Relaxed point defects in Cu2SiZnTe4 (I-4)

Each is one defect in a periodic cell, named by the atoms that it adds and removes. Nearby atoms may have rearranged, and its site needn't be the most stable one. Unless it was free, the lattice is the bulk crystal's, which may come from another functional.

One Te vacancy (Cu12Si6Te23Zn6, charge -2), relaxed in r2SCAN+rVV10:
47
Lattice="2.9771 -8.9313 -5.9048 2.9771 8.9313 -5.9048 8.9313 -2.9771 5.9048" pbc="T T T"
Cu 6.087 -2.948 -8.775
Cu 5.872 2.789 -8.83
Te 7.538 -1.309 -7.505
Te 4.655 -4.46 -7.313
Te 4.485 1.405 -7.257
Cu 8.925 -2.872 -6
Cu 3.075 -3.023 -5.881
Si 6.033 -0.128 -5.901
Cu 14.803 -3.029 -5.813
Cu 2.997 2.95 -5.839
Si 5.978 -6.089 -5.724
Zn 4.24 -7.444 -4.507
Te 7.602 -4.468 -4.485
Te 13.423 -4.598 -4.389
Te 4.497 -1.503 -4.368
Te 10.456 -1.464 -4.449
Te 7.517 1.394 -4.448
Te 4.494 4.489 -4.426
Zn 6.018 2.935 -2.952
Cu 8.911 -5.981 -2.895
Zn 6.046 -3.079 -2.933
Zn 11.921 -3.026 -2.931
Cu 8.964 -0.054 -2.922
Cu 3.047 -0.014 -2.895
Te 7.463 -7.605 -1.585
Te 4.448 -4.623 -1.511
Te 7.54 4.495 -1.467
Te 10.433 -10.448 -1.429
Te 10.409 -4.555 -1.41
Te 7.506 -1.507 -1.394
Te 1.586 -1.439 -1.352
Te 10.418 1.438 -1.44
Te 4.514 1.463 -1.429
Cu 6.063 -6.073 -0.054
Si 8.948 -8.888 -0.028
Si 3.088 -3.017 0.039
Si 8.975 -3.02 0.037
Si 8.925 2.933 0.024
Cu 5.92 -0.096 0.096
Te 10.538 -7.542 1.489
Te 7.427 -4.468 1.474
Te 10.469 -1.562 1.53
Te 7.417 1.486 1.506
Te 4.298 -1.434 1.582
Cu 5.956 -2.902 2.885
Zn 9.015 -5.945 3.006
Zn 9.008 0.052 3.028

One Te vacancy (Cu12Si6Te23Zn6, charge -1, atomic moments summing to 0.6 μB), relaxed in r2SCAN+rVV10:
47
Lattice="2.9771 -8.9313 -5.9048 2.9771 8.9313 -5.9048 8.9313 -2.9771 5.9048" pbc="T T T"
Cu 6.13 -2.943 -8.772
Cu 5.857 2.899 -8.757
Te 7.548 -1.298 -7.497
Te 4.64 -4.443 -7.354
Te 4.503 1.406 -7.279
Cu 8.912 -2.893 -5.998
Cu 3.067 -3.005 -5.909
Si 6.039 -0.115 -5.892
Si 5.919 -6.051 -5.786
Cu 3.013 2.946 -5.846
Zn 4.112 -7.34 -4.561
Te 7.549 -4.517 -4.485
Te 13.445 -4.601 -4.362
Te 4.494 -1.5 -4.387
Te 10.453 -1.467 -4.447
Te 7.506 1.398 -4.421
Te 4.503 4.467 -4.414
Cu 8.91 -5.991 -2.903
Zn 6.037 -3.065 -2.939
Zn 11.915 -3.021 -2.938
Cu 8.963 -0.057 -2.924
Cu 3.047 -0.027 -2.907
Zn 6.005 2.926 -2.91
Te 7.473 -7.604 -1.565
Te 4.483 -4.601 -1.468
Te 10.459 -10.44 -1.427
Te 10.399 -4.544 -1.431
Te 1.623 -1.478 -1.359
Te 7.5 -1.504 -1.402
Te 4.465 1.439 -1.395
Te 10.426 1.423 -1.442
Te 7.545 4.488 -1.448
Si 8.951 -8.897 -0.019
Cu 6.069 -6.084 -0.028
Si 8.968 -3.021 0.032
Si 8.948 2.93 0.017
Cu 11.817 5.832 0.008
Si 3.11 -3.021 0.085
Cu 5.921 -0.107 0.103
Te 10.552 -7.521 1.471
Te 7.443 -4.478 1.483
Te 10.486 -1.576 1.512
Te 7.432 1.494 1.493
Te 4.328 -1.441 1.62
Cu 5.979 -2.928 2.91
Zn 9.012 -5.956 3.014
Zn 9.018 0.035 2.987

One Te vacancy (Cu12Si6Te23Zn6, charge -3, atomic moments summing to 0.6 μB), relaxed in r2SCAN+rVV10:
47
Lattice="2.9771 -8.9313 -5.9048 2.9771 8.9313 -5.9048 8.9313 -2.9771 5.9048" pbc="T T T"
Cu 5.912 -0.025 -11.685
Cu 5.883 2.746 -8.868
Cu 6.08 -2.966 -8.752
Te 7.531 -1.311 -7.498
Te 4.642 -4.479 -7.288
Te 4.474 1.412 -7.255
Cu 8.942 -2.864 -6.003
Cu 3.061 -3.029 -5.862
Si 6.024 -0.122 -5.897
Cu 3.007 2.978 -5.832
Si 5.983 -6.118 -5.711
Zn 4.285 -7.467 -4.461
Te 7.622 -4.471 -4.513
Te 13.44 -4.587 -4.384
Te 4.491 -1.504 -4.359
Te 10.453 -1.449 -4.445
Te 7.513 1.402 -4.44
Te 4.509 4.522 -4.439
Zn 6.03 -3.138 -2.956
Zn 6.003 2.961 -2.959
Cu 8.911 -5.983 -2.899
Zn 11.918 -3.025 -2.934
Cu 8.949 -0.055 -2.904
Cu 3.032 -0.01 -2.893
Te 7.435 -7.585 -1.593
Te 4.465 -4.731 -1.594
Te 7.558 4.498 -1.473
Te 10.447 -10.475 -1.408
Te 10.406 -4.557 -1.406
Te 7.481 -1.533 -1.406
Te 1.543 -1.412 -1.358
Te 10.418 1.449 -1.439
Te 4.529 1.458 -1.444
Si 8.948 -8.874 -0.052
Cu 6.052 -6.075 -0.069
Si 3.147 -2.971 0.007
Si 8.963 -3.022 0.039
Si 8.928 2.937 0.041
Cu 5.919 -0.102 0.099
Te 10.515 -7.536 1.509
Te 7.401 -4.464 1.457
Te 10.47 -1.552 1.515
Te 7.42 1.472 1.512
Te 4.301 -1.376 1.633
Cu 5.961 -2.879 2.879
Zn 9.01 -5.923 2.995
Zn 9.002 0.026 3.045

One Cu vacancy (Cu11Si6Te24Zn6, charge -1), relaxed in r2SCAN+rVV10:
47
Lattice="2.9771 -8.9313 -5.9048 2.9771 8.9313 -5.9048 8.9313 -2.9771 5.9048" pbc="T T T"
Cu 5.95 -2.982 -8.858
Te 4.518 -4.45 -7.35
Te 7.401 -1.519 -7.363
Te 4.644 1.538 -7.445
Cu 3.052 2.934 -5.965
Si 5.959 -5.99 -5.894
Cu 8.94 -2.975 -5.898
Si 5.919 -0.014 -5.92
Cu 3.015 -8.864 -5.844
Te 7.477 -4.51 -4.45
Te 7.46 1.437 -4.458
Te 4.447 4.517 -4.457
Te 4.392 -7.254 -4.375
Te 13.424 -4.494 -4.436
Te 4.444 -1.472 -4.431
Te 10.405 -1.446 -4.442
Zn 5.879 -8.891 -2.998
Cu 2.977 -0.01 -2.961
Cu 8.925 0.002 -2.953
Zn 5.961 2.979 -2.966
Cu 8.937 -5.952 -2.95
Zn 5.921 -3.046 -2.91
Zn 11.937 -2.944 -2.899
Te 10.373 -10.429 -1.451
Te 7.463 -7.418 -1.478
Te 4.279 -4.529 -1.538
Te 7.484 -1.493 -1.472
Te 4.436 1.454 -1.471
Te 10.398 1.469 -1.476
Te 7.499 4.489 -1.463
Te 10.398 -4.508 -1.441
Te 1.516 -1.433 -1.435
Cu 5.895 -5.915 -0.055
Si 8.929 -8.887 0.01
Si 3.001 -2.971 -0.024
Si 8.941 -2.987 -0.004
Cu 5.966 -0.01 0.002
Si 8.955 2.975 -0.006
Cu 11.871 -6.017 0.067
Te 7.402 -4.427 1.438
Te 10.474 -1.526 1.434
Te 10.473 -7.602 1.54
Te 4.473 -1.507 1.472
Te 7.433 1.531 1.461
Zn 8.981 -5.956 2.907
Cu 5.96 -2.961 2.941
Zn 8.957 -0.01 2.956

One Zn vacancy (Cu12Si6Te24Zn5, charge -2), relaxed in r2SCAN+rVV10:
47
Lattice="2.9771 -8.9313 -5.9048 2.9771 8.9313 -5.9048 8.9313 -2.9771 5.9048" pbc="T T T"
Cu 5.993 -3.058 -8.921
Zn 8.924 -0.028 -8.862
Cu 5.936 2.985 -8.83
Te 4.506 -4.463 -7.364
Te 7.41 -1.566 -7.38
Te 4.527 1.491 -7.322
Cu 9.011 -3.064 -5.968
Si 5.973 -6.03 -5.944
Cu 2.985 -2.982 -5.902
Si 6.055 0.001 -5.872
Si 11.89 -0.005 -5.905
Si 5.887 5.949 -5.868
Cu 8.85 2.916 -5.818
Cu 3.061 3.049 -5.822
Te 7.452 -4.521 -4.462
Te 10.387 -1.471 -4.451
Te 4.449 -1.43 -4.456
Te 4.418 -7.398 -4.426
Te 13.449 -4.53 -4.438
Te 7.305 1.511 -4.314
Te 4.631 4.439 -4.332
Cu 8.916 -5.969 -2.962
Zn 5.935 -2.99 -2.957
Zn 11.947 -2.983 -2.953
Cu 8.918 0.051 -3.007
Cu 3.049 0.058 -2.911
Zn 11.886 2.997 -2.934
Cu 8.838 5.933 -2.907
Te 4.504 1.647 -1.58
Te 7.409 4.306 -1.585
Te 10.345 -10.452 -1.469
Te 10.367 -4.493 -1.465
Te 7.487 -1.453 -1.477
Te 1.55 -1.433 -1.484
Te 7.451 -7.412 -1.436
Te 4.405 -4.475 -1.432
Te 10.404 1.453 -1.43
Cu 5.889 0.078 -0.078
Si 8.917 3.036 -0.052
Si 8.92 -2.969 0.002
Cu 0.002 0 -0.003
Te 4.498 -1.501 1.418
Te 7.424 1.543 1.43
Te 10.427 -7.481 1.469
Te 7.381 -4.405 1.468
Te 10.463 -1.529 1.462
Zn 8.918 0.004 2.937

One Si vacancy (Cu12Si5Te24Zn6, charge -4), relaxed in r2SCAN+rVV10:
47
Lattice="2.9771 -8.9313 -5.9048 2.9771 8.9313 -5.9048 8.9313 -2.9771 5.9048" pbc="T T T"
Cu 5.941 -0.007 -11.734
Cu 6.063 -2.954 -8.824
Zn 8.868 -0.194 -8.797
Cu 5.835 2.976 -8.834
Te 4.533 -4.438 -7.371
Te 7.321 -1.441 -7.274
Te 4.575 1.453 -7.287
Cu 8.839 -2.971 -5.973
Cu 3.055 2.945 -5.958
Si 5.958 -5.995 -5.909
Cu 3.022 -2.914 -5.875
Si 11.867 0.007 -5.89
Si 5.962 5.909 -5.904
Cu 8.906 2.902 -5.818
Te 4.504 -1.368 -4.544
Te 10.325 -1.443 -4.486
Te 7.388 1.344 -4.54
Te 4.446 -7.392 -4.386
Te 7.428 -4.51 -4.429
Te 13.394 -4.503 -4.352
Te 4.469 4.487 -4.431
Zn 5.751 -2.932 -3.026
Cu 2.992 -0.105 -2.99
Cu 8.913 0.098 -2.988
Zn 6.132 2.918 -3.048
Cu 8.926 -5.944 -2.949
Zn 11.94 -2.75 -2.9
Zn 11.926 2.959 -2.937
Te 7.47 -7.449 -1.494
Te 10.393 -4.447 -1.49
Te 7.496 -1.495 -1.531
Te 4.423 1.474 -1.528
Te 10.383 -10.444 -1.441
Te 4.418 -4.542 -1.443
Te 1.521 -1.465 -1.413
Te 10.399 1.455 -1.423
Te 7.479 4.509 -1.431
Cu 5.988 0.013 -0.068
Si 8.931 -2.969 -0.014
Si 8.973 3.021 -0.016
Te 10.452 -7.449 1.403
Te 4.527 -1.526 1.405
Te 7.432 1.551 1.44
Te 7.421 -4.444 1.453
Te 10.467 -1.532 1.457
Cu 5.958 -2.976 2.947
Zn 8.96 0.001 2.951

One Si vacancy (Cu12Si5Te24Zn6, charge -2), relaxed in r2SCAN+rVV10:
47
Lattice="2.9771 -8.9313 -5.9048 2.9771 8.9313 -5.9048 8.9313 -2.9771 5.9048" pbc="T T T"
Cu 5.941 -0.01 -11.753
Cu 6.033 -2.98 -8.857
Cu 5.875 2.977 -8.853
Zn 8.859 -0.127 -8.786
Te 4.52 -4.44 -7.374
Te 7.301 -1.478 -7.316
Te 4.599 1.482 -7.317
Si 5.973 -5.982 -5.924
Cu 8.85 -2.954 -5.936
Cu 3.019 -2.924 -5.862
Si 11.877 0.005 -5.887
Cu 3.043 2.952 -5.934
Si 5.963 5.931 -5.889
Cu 8.905 2.928 -5.841
Te 4.525 -1.344 -4.611
Te 7.413 1.363 -4.567
Te 10.335 -1.445 -4.451
Te 4.448 -7.387 -4.42
Te 7.423 -4.482 -4.424
Te 13.404 -4.518 -4.386
Te 4.492 4.461 -4.418
Cu 8.915 -5.934 -2.956
Zn 5.733 -2.9 -3.021
Cu 3.007 -0.13 -3.011
Cu 8.901 0.084 -2.986
Zn 6.158 2.896 -2.998
Zn 11.96 -2.833 -2.881
Zn 11.924 2.97 -2.928
Te 7.473 -7.429 -1.48
Te 10.384 -4.467 -1.48
Te 7.485 -1.488 -1.524
Te 4.426 1.459 -1.537
Te 10.376 -10.451 -1.44
Te 4.419 -4.515 -1.443
Te 1.528 -1.46 -1.422
Te 10.388 1.449 -1.439
Te 7.48 4.527 -1.423
Cu 5.966 -0.001 -0.059
Si 8.924 -2.97 -0.007
Si 8.941 2.996 0.012
Te 10.454 -7.45 1.424
Te 4.513 -1.511 1.444
Te 7.417 -4.441 1.456
Te 10.482 -1.541 1.456
Te 7.408 1.53 1.455
Cu 5.957 -2.979 2.943
Zn 8.953 -0.012 2.961

One Si vacancy (Cu12Si5Te24Zn6, charge -3, atomic moments summing to 0.7 μB), relaxed in r2SCAN+rVV10:
47
Lattice="2.9771 -8.9313 -5.9048 2.9771 8.9313 -5.9048 8.9313 -2.9771 5.9048" pbc="T T T"
Cu 5.941 -0.007 -11.744
Cu 6.043 -2.97 -8.843
Zn 8.87 -0.158 -8.8
Cu 5.86 2.98 -8.845
Te 4.523 -4.44 -7.37
Te 7.312 -1.459 -7.305
Te 4.583 1.467 -7.313
Si 5.969 -5.989 -5.92
Cu 8.845 -2.955 -5.941
Cu 3.02 -2.92 -5.863
Si 11.873 0.006 -5.89
Cu 3.05 2.95 -5.936
Si 5.961 5.922 -5.899
Cu 8.908 2.917 -5.825
Te 4.517 -1.353 -4.576
Te 7.4 1.354 -4.556
Te 10.337 -1.442 -4.458
Te 4.449 -7.389 -4.404
Te 7.422 -4.496 -4.425
Te 13.4 -4.518 -4.376
Te 4.486 4.474 -4.42
Cu 8.918 -5.939 -2.954
Zn 5.741 -2.915 -3.023
Cu 3.001 -0.117 -3.002
Cu 8.903 0.092 -2.987
Zn 6.153 2.908 -3.022
Zn 11.946 -2.821 -2.89
Zn 11.925 2.969 -2.93
Te 7.469 -7.438 -1.486
Te 10.381 -4.464 -1.477
Te 7.487 -1.489 -1.528
Te 4.427 1.468 -1.536
Te 10.379 -10.446 -1.442
Te 4.421 -4.526 -1.44
Te 1.524 -1.46 -1.417
Te 10.395 1.449 -1.433
Te 7.476 4.522 -1.423
Cu 5.978 0.009 -0.065
Si 8.923 -2.965 -0.013
Si 8.955 3.004 -0.005
Te 10.45 -7.449 1.415
Te 4.523 -1.519 1.42
Te 7.421 1.543 1.447
Te 7.42 -4.44 1.455
Te 10.472 -1.539 1.457
Cu 5.957 -2.978 2.945
Zn 8.956 -0.005 2.953

One Si vacancy (Cu12Si5Te24Zn6, charge -1, atomic moments summing to 0.7 μB), relaxed in r2SCAN+rVV10:
47
Lattice="2.9771 -8.9313 -5.9048 2.9771 8.9313 -5.9048 8.9313 -2.9771 5.9048" pbc="T T T"
Cu 5.953 -0.016 -11.77
Cu 6.018 -2.98 -8.845
Zn 8.845 -0.132 -8.762
Cu 5.891 2.964 -8.825
Te 4.514 -4.452 -7.37
Te 7.29 -1.506 -7.282
Te 4.594 1.468 -7.29
Cu 3.028 2.967 -5.95
Si 5.966 -5.99 -5.915
Cu 2.993 -2.957 -5.859
Cu 8.869 -2.964 -5.934
Si 11.886 -0.009 -5.887
Cu 8.898 2.93 -5.838
Te 4.479 -1.387 -4.585
Te 7.382 1.363 -4.591
Te 4.441 -7.406 -4.409
Te 7.445 -4.507 -4.431
Te 13.417 -4.514 -4.397
Te 10.352 -1.45 -4.443
Te 4.479 4.482 -4.434
Zn 5.815 -2.918 -3.031
Cu 3.007 -0.069 -3.013
Cu 8.906 0.099 -3.02
Zn 6.152 2.93 -3.021
Cu 8.915 -5.958 -2.95
Zn 11.963 -2.868 -2.862
Te 7.468 -7.439 -1.464
Te 10.374 -4.485 -1.475
Te 7.486 -1.456 -1.533
Te 1.547 -1.442 -1.452
Te 4.443 1.479 -1.538
Te 10.381 1.467 -1.46
Te 10.38 -10.457 -1.442
Te 4.425 -4.499 -1.448
Te 7.488 4.532 -1.435
Cu 5.954 0.003 -0.055
Si 2.99 -2.974 0.015
Si 8.924 -2.958 -0.022
Si 8.937 3 0.016
Te 7.419 -4.424 1.441
Te 10.474 -1.523 1.44
Te 10.454 -7.475 1.457
Te 4.511 -1.5 1.46
Te 7.411 1.524 1.452
Cu 5.962 -2.974 2.937
Zn 8.945 -5.943 2.973
Zn 8.943 -0.013 2.964

One interstitial Te atom (Cu12Si6Te25Zn6, charge -2), loosely relaxed in r2SCAN+rVV10:
49
Lattice="2.9771 -8.9313 -5.9048 2.9771 8.9313 -5.9048 8.9313 -2.9771 5.9048" pbc="T T T"
Zn 9.037 -0.074 -8.804
Cu 5.999 2.962 -8.823
Cu 6.125 -2.908 -8.637
Te 4.562 -4.495 -7.368
Te 7.595 -1.532 -7.161
Te 4.576 1.584 -7.221
Cu 3.043 -2.987 -5.955
Si 6.026 -0.004 -5.861
Si 5.898 5.907 -5.886
Si 6.016 -5.919 -5.845
Cu 9.106 -3.139 -5.83
Si 11.966 -0.074 -5.844
Cu 8.807 3.023 -5.693
Te 4.271 4.562 -4.487
Te 4.569 -7.374 -4.362
Te 7.552 -4.522 -4.361
Te 10.54 -1.589 -4.408
Te 4.449 -1.441 -4.445
Te 7.411 1.419 -4.29
Te 11.744 -6.103 -4.231
Te 13.878 -4.234 -4.238
Te 9.52 -8.058 -3.951
Cu 9.046 -0.12 -3.057
Cu 2.994 0.055 -3
Zn 5.833 3.137 -3.03
Zn 5.97 -2.98 -2.944
Zn 12.132 -2.961 -2.859
Cu 8.703 -5.988 -2.647
Te 10.519 1.415 -1.674
Te 7.503 4.537 -1.654
Te 10.397 -4.48 -1.459
Te 1.597 -1.478 -1.532
Te 7.547 -1.477 -1.502
Te 4.408 1.548 -1.509
Te 4.443 -4.499 -1.419
Te 10.426 -10.578 -1.331
Te 7.329 -7.479 -1.138
Si 8.249 2.229 -0.716
Cu 6.602 0.69 -0.544
Si 8.956 -2.969 0.004
Cu 11.819 0.008 -0.004
Cu 0.272 0.066 -0.032
Te 4.462 -1.51 1.297
Te 10.55 -7.508 1.43
Te 7.434 -4.363 1.485
Te 10.382 -1.464 1.485
Zn 9.014 -5.937 2.839
Cu 5.957 -2.835 2.872
Zn 8.762 -0.008 2.971

One interstitial Te atom (Cu12Si6Te25Zn6, charge -1, atomic moments summing to 0.7 μB), relaxed in r2SCAN+rVV10:
49
Lattice="2.9771 -8.9313 -5.9048 2.9771 8.9313 -5.9048 8.9313 -2.9771 5.9048" pbc="T T T"
Zn 9.033 -0.077 -8.807
Cu 5.996 2.963 -8.825
Cu 6.114 -2.892 -8.676
Te 4.572 -4.449 -7.339
Te 7.575 -1.531 -7.178
Te 4.583 1.584 -7.223
Cu 3.03 -2.976 -5.916
Si 6.02 -0.008 -5.852
Si 5.883 5.914 -5.895
Si 6.019 -5.93 -5.838
Cu 9.086 -3.154 -5.84
Si 11.95 -0.054 -5.837
Cu 8.786 3.022 -5.705
Te 4.268 4.558 -4.491
Te 4.554 -7.375 -4.362
Te 7.568 -4.547 -4.354
Te 10.536 -1.604 -4.428
Te 4.465 -1.454 -4.428
Te 13.859 -4.205 -4.277
Te 7.411 1.415 -4.291
Te 11.757 -6.079 -4.231
Te 9.594 -8.085 -3.915
Cu 9.058 -0.126 -3.077
Cu 3.005 0.036 -2.994
Zn 5.827 3.132 -3.018
Zn 5.973 -3.002 -2.929
Zn 12.112 -2.952 -2.831
Cu 8.744 -6.012 -2.658
Te 10.508 1.405 -1.676
Te 7.511 4.523 -1.65
Te 1.58 -1.47 -1.538
Te 7.552 -1.473 -1.519
Te 4.405 1.538 -1.498
Te 10.404 -10.547 -1.369
Te 4.427 -4.495 -1.419
Te 10.391 -4.474 -1.43
Te 7.313 -7.469 -1.15
Si 8.257 2.224 -0.715
Cu 6.607 0.677 -0.508
Cu 0.255 0.096 -0.057
Si 8.943 -2.959 0.012
Cu 11.82 0.007 -0.012
Te 4.448 -1.508 1.281
Te 10.538 -7.506 1.446
Te 7.423 -4.373 1.47
Te 10.412 -1.482 1.475
Zn 8.997 -5.93 2.847
Cu 5.944 -2.837 2.846
Zn 8.884 -0.003 3.008

Te in place of one Cu atom (Cu11Si6Te25Zn6, charge +3), loosely relaxed in r2SCAN+rVV10:
48
Lattice="2.9771 -8.9313 -5.9048 2.9771 8.9313 -5.9048 8.9313 -2.9771 5.9048" pbc="T T T"
Cu 5.993 -3.029 -8.838
Zn 8.991 -0.083 -8.756
Cu 5.923 3.014 -8.823
Te 7.379 -1.529 -7.365
Te 4.516 1.517 -7.37
Te 4.495 -4.437 -7.345
Si 6.059 -5.881 -5.977
Cu 8.939 -2.964 -5.92
Cu 2.981 -2.943 -5.901
Si 5.962 0.011 -5.916
Si 11.809 0.088 -5.854
Cu 8.915 2.988 -5.848
Si 6.021 5.847 -5.841
Te 4.469 -1.448 -4.466
Te 4.417 4.473 -4.452
Te 7.504 -4.482 -4.429
Te 10.362 -1.445 -4.442
Te 7.464 1.441 -4.444
Te 4.632 -7.21 -4.273
Te 13.181 -4.74 -4.236
Zn 5.982 -2.946 -2.953
Cu 3.047 0.028 -2.993
Cu 8.911 -0.002 -2.958
Zn 11.84 2.893 -3.025
Zn 5.945 2.956 -2.981
Cu 8.865 5.929 -2.989
Cu 8.922 -5.931 -2.941
Zn 11.822 -2.898 -2.869
Te 10.117 -10.169 -1.688
Te 1.797 -1.719 -1.67
Te 7.448 -7.347 -1.454
Te 4.468 -4.505 -1.468
Te 7.488 -1.452 -1.451
Te 4.453 1.447 -1.456
Te 10.384 1.421 -1.472
Te 7.446 4.492 -1.485
Te 10.35 -4.491 -1.431
Si 8.856 2.905 -0.108
Si 8.917 -2.967 0.009
Cu 5.962 -0.017 0.001
Cu 11.908 -0.029 -0.002
Te 11.895 5.942 -0.023
Te 10.469 -7.49 1.428
Te 4.478 -1.519 1.444
Te 7.412 -4.405 1.48
Te 10.467 -1.55 1.465
Te 7.374 1.552 1.459
Zn 9.02 0.076 2.841

Te in place of one Cu atom (Cu11Si6Te25Zn6, charge +1), loosely relaxed in r2SCAN+rVV10:
48
Lattice="2.9771 -8.9313 -5.9048 2.9771 8.9313 -5.9048 8.9313 -2.9771 5.9048" pbc="T T T"
Cu 6.043 -3.007 -8.809
Te 7.445 -1.451 -7.407
Te 4.577 1.568 -7.386
Te 4.573 -4.422 -7.302
Cu 3.028 -2.923 -5.885
Cu 8.979 -2.888 -5.944
Si 5.998 0.028 -5.927
Cu 2.993 2.942 -5.901
Si 6.046 5.836 -5.898
Si 6.092 -5.87 -5.843
Cu 8.962 3.002 -5.843
Te 4.557 -7.289 -4.526
Te 10.389 -1.386 -4.452
Te 4.438 4.49 -4.459
Te 7.59 -4.39 -4.438
Te 4.503 -1.402 -4.446
Te 7.488 1.46 -4.432
Te 13.058 -4.812 -4.135
Zn 5.946 -8.839 -3
Cu 3.052 -5.943 -3.017
Zn 5.988 -2.968 -2.951
Cu 3.076 0.089 -2.975
Zn 11.879 2.901 -2.968
Zn 5.965 2.975 -2.961
Cu 8.818 5.927 -3.015
Cu 8.95 -5.907 -2.94
Cu 8.913 0.007 -2.926
Zn 11.807 -2.812 -2.817
Te 10.107 -10.2 -1.653
Te 1.839 -1.707 -1.677
Te 7.446 -7.325 -1.47
Te 4.512 -4.557 -1.481
Te 10.367 -4.463 -1.4
Te 7.484 -1.463 -1.435
Te 10.373 1.432 -1.43
Te 4.475 1.501 -1.427
Te 7.468 4.487 -1.449
Te 11.359 5.382 -0.355
Si 8.868 -8.792 0.031
Si 8.909 -2.966 0.044
Cu 5.906 -0.066 -0.002
Si 8.78 2.837 -0.014
Te 10.482 -7.465 1.438
Te 4.426 -1.541 1.44
Te 7.426 -4.404 1.526
Te 10.461 -1.53 1.486
Te 7.313 1.432 1.503
Zn 9.038 0.066 2.953

Te in place of one Zn atom (Cu12Si6Te25Zn5, charge +1, atomic moments summing to 0.7 μB), relaxed in r2SCAN+rVV10:
48
Lattice="2.9771 -8.9313 -5.9048 2.9771 8.9313 -5.9048 8.9313 -2.9771 5.9048" pbc="T T T"
Cu 5.847 -2.892 -8.796
Cu 5.923 3 -8.815
Te 7.458 -1.573 -7.398
Te 4.514 -4.444 -7.324
Te 4.548 1.508 -7.321
Si 6.03 -0.059 -5.954
Cu 2.984 -8.903 -5.908
Cu 8.994 -3.051 -5.934
Cu 3.026 -2.94 -5.852
Si 5.916 -5.907 -5.776
Te 4.203 4.82 -4.661
Te 7.74 1.327 -4.626
Te 13.414 -4.441 -4.451
Te 10.421 -1.486 -4.47
Te 4.387 -7.391 -4.38
Te 7.492 -4.464 -4.395
Te 4.485 -1.393 -4.403
Te 5.392 2.489 -3.455
Cu 8.985 -0.074 -2.957
Zn 5.967 -8.917 -2.949
Cu 8.985 -5.892 -2.938
Zn 11.924 -2.953 -2.911
Zn 5.977 -2.942 -2.916
Cu 2.947 0.033 -2.946
Cu 8.896 5.865 -2.89
Te 10.353 -10.468 -1.464
Te 7.553 -7.412 -1.507
Te 4.423 -4.465 -1.462
Te 1.479 -1.447 -1.513
Te 10.349 1.479 -1.516
Te 7.44 4.359 -1.494
Te 10.418 -4.469 -1.414
Te 7.516 -1.449 -1.428
Te 4.25 1.233 -1.086
Cu 6.07 -5.883 -0.092
Si 3.017 -2.874 -0.071
Cu 11.884 0.024 -0.066
Si 8.952 -8.929 -0.001
Si 8.977 -2.95 0.025
Si 8.944 3.004 -0.013
Cu 6.086 -0.064 0.165
Te 10.468 -7.481 1.457
Te 7.441 -4.387 1.458
Te 4.513 -1.566 1.526
Te 10.465 -1.465 1.471
Te 7.477 1.579 1.517
Zn 8.917 -5.98 2.904
Zn 8.928 -0.004 3

Cu in place of one Te atom (Cu13Si6Te23Zn6, charge -1), loosely relaxed in r2SCAN+rVV10:
48
Lattice="2.9771 -8.9313 -5.9048 2.9771 8.9313 -5.9048 8.9313 -2.9771 5.9048" pbc="T T T"
Cu 5.981 -0.018 -11.659
Zn 6.983 0.304 -9.37
Cu 6.082 -2.754 -8.955
Cu 5.974 2.685 -8.83
Te 4.635 -4.248 -7.515
Te 7.509 -1.349 -7.38
Te 4.451 1.427 -7.268
Si 5.852 -5.871 -5.907
Cu 3.06 -2.964 -5.938
Cu 9.067 -2.953 -5.931
Si 5.961 -0.058 -5.833
Cu 2.965 3.004 -5.849
Cu 4.072 -6.886 -5.047
Te 13.316 -4.517 -4.506
Te 7.535 -4.445 -4.534
Te 10.457 -1.389 -4.457
Te 4.48 4.551 -4.464
Te 4.438 -1.466 -4.365
Te 7.485 1.464 -4.45
Zn 6.021 -3.038 -2.964
Zn 5.951 2.984 -2.953
Cu 8.861 -5.951 -2.944
Zn 11.851 -3.008 -2.942
Cu 3.009 0.034 -2.898
Cu 8.917 -0.006 -2.942
Te 7.485 -7.599 -1.582
Te 4.476 -4.607 -1.521
Te 10.423 1.458 -1.496
Te 7.569 4.511 -1.533
Te 10.543 -10.401 -1.4
Te 10.348 -4.526 -1.442
Te 7.459 -1.462 -1.424
Te 1.61 -1.439 -1.354
Te 4.424 1.544 -1.424
Cu 6.089 -6.044 -0.063
Si 9.002 -8.863 -0.04
Si 3.127 -3.001 0.026
Si 8.944 -2.97 0.008
Si 8.886 2.91 -0.046
Cu 5.852 -0.055 0.062
Te 10.667 -7.589 1.465
Te 7.478 -4.469 1.47
Te 10.45 -1.524 1.501
Te 7.365 1.517 1.453
Te 4.335 -1.435 1.605
Cu 6.051 -2.877 2.898
Zn 9.095 -5.963 2.977
Zn 8.999 0.129 2.962

Cu in place of one Te atom (Cu13Si6Te23Zn6, charge -3), relaxed in r2SCAN+rVV10:
48
Lattice="2.9771 -8.9313 -5.9048 2.9771 8.9313 -5.9048 8.9313 -2.9771 5.9048" pbc="T T T"
Zn 7.784 -0.04 -9.483
Cu 5.665 2.047 -9.233
Cu 5.991 -2.869 -8.912
Te 4.6 -4.352 -7.384
Te 7.408 -1.459 -7.311
Te 4.368 1.396 -7.202
Cu 9.158 -2.848 -5.995
Si 6.059 -5.911 -5.874
Cu 3.02 -3.043 -5.8
Si 5.9 -0.082 -5.797
Cu 2.942 3.073 -5.811
Cu 3.235 -8.417 -5.375
Te 7.757 -4.409 -4.613
Te 13.396 -4.426 -4.482
Te 7.47 1.461 -4.473
Te 4.507 4.625 -4.51
Te 10.454 -1.367 -4.405
Cu 4.769 -6.723 -4.308
Te 4.448 -1.53 -4.262
Zn 6.04 -3.293 -3.004
Zn 5.95 3.048 -3.032
Cu 8.894 -5.993 -2.936
Zn 11.826 -3.06 -2.904
Cu 2.941 0.008 -2.868
Cu 8.84 -0.02 -2.905
Te 4.598 -5.243 -2.118
Te 7.461 -7.614 -1.576
Te 4.5 1.525 -1.515
Te 10.363 1.481 -1.47
Te 7.592 4.521 -1.55
Te 10.341 -4.585 -1.368
Te 7.377 -1.551 -1.437
Te 10.536 -10.424 -1.3
Te 1.438 -1.27 -1.252
Si 3.224 -2.959 -0.231
Cu 6.035 -6.06 -0.143
Si 8.984 -8.827 -0.011
Si 8.904 -2.987 0.015
Si 8.922 2.98 0.019
Cu 5.848 -0.033 0.074
Te 7.324 -4.412 1.424
Te 10.433 -1.533 1.482
Te 7.419 1.493 1.476
Te 10.529 -7.586 1.617
Te 4.213 -1.311 1.615
Cu 5.995 -2.754 2.925
Zn 8.985 -5.814 3.043
Zn 8.995 0.051 3.027
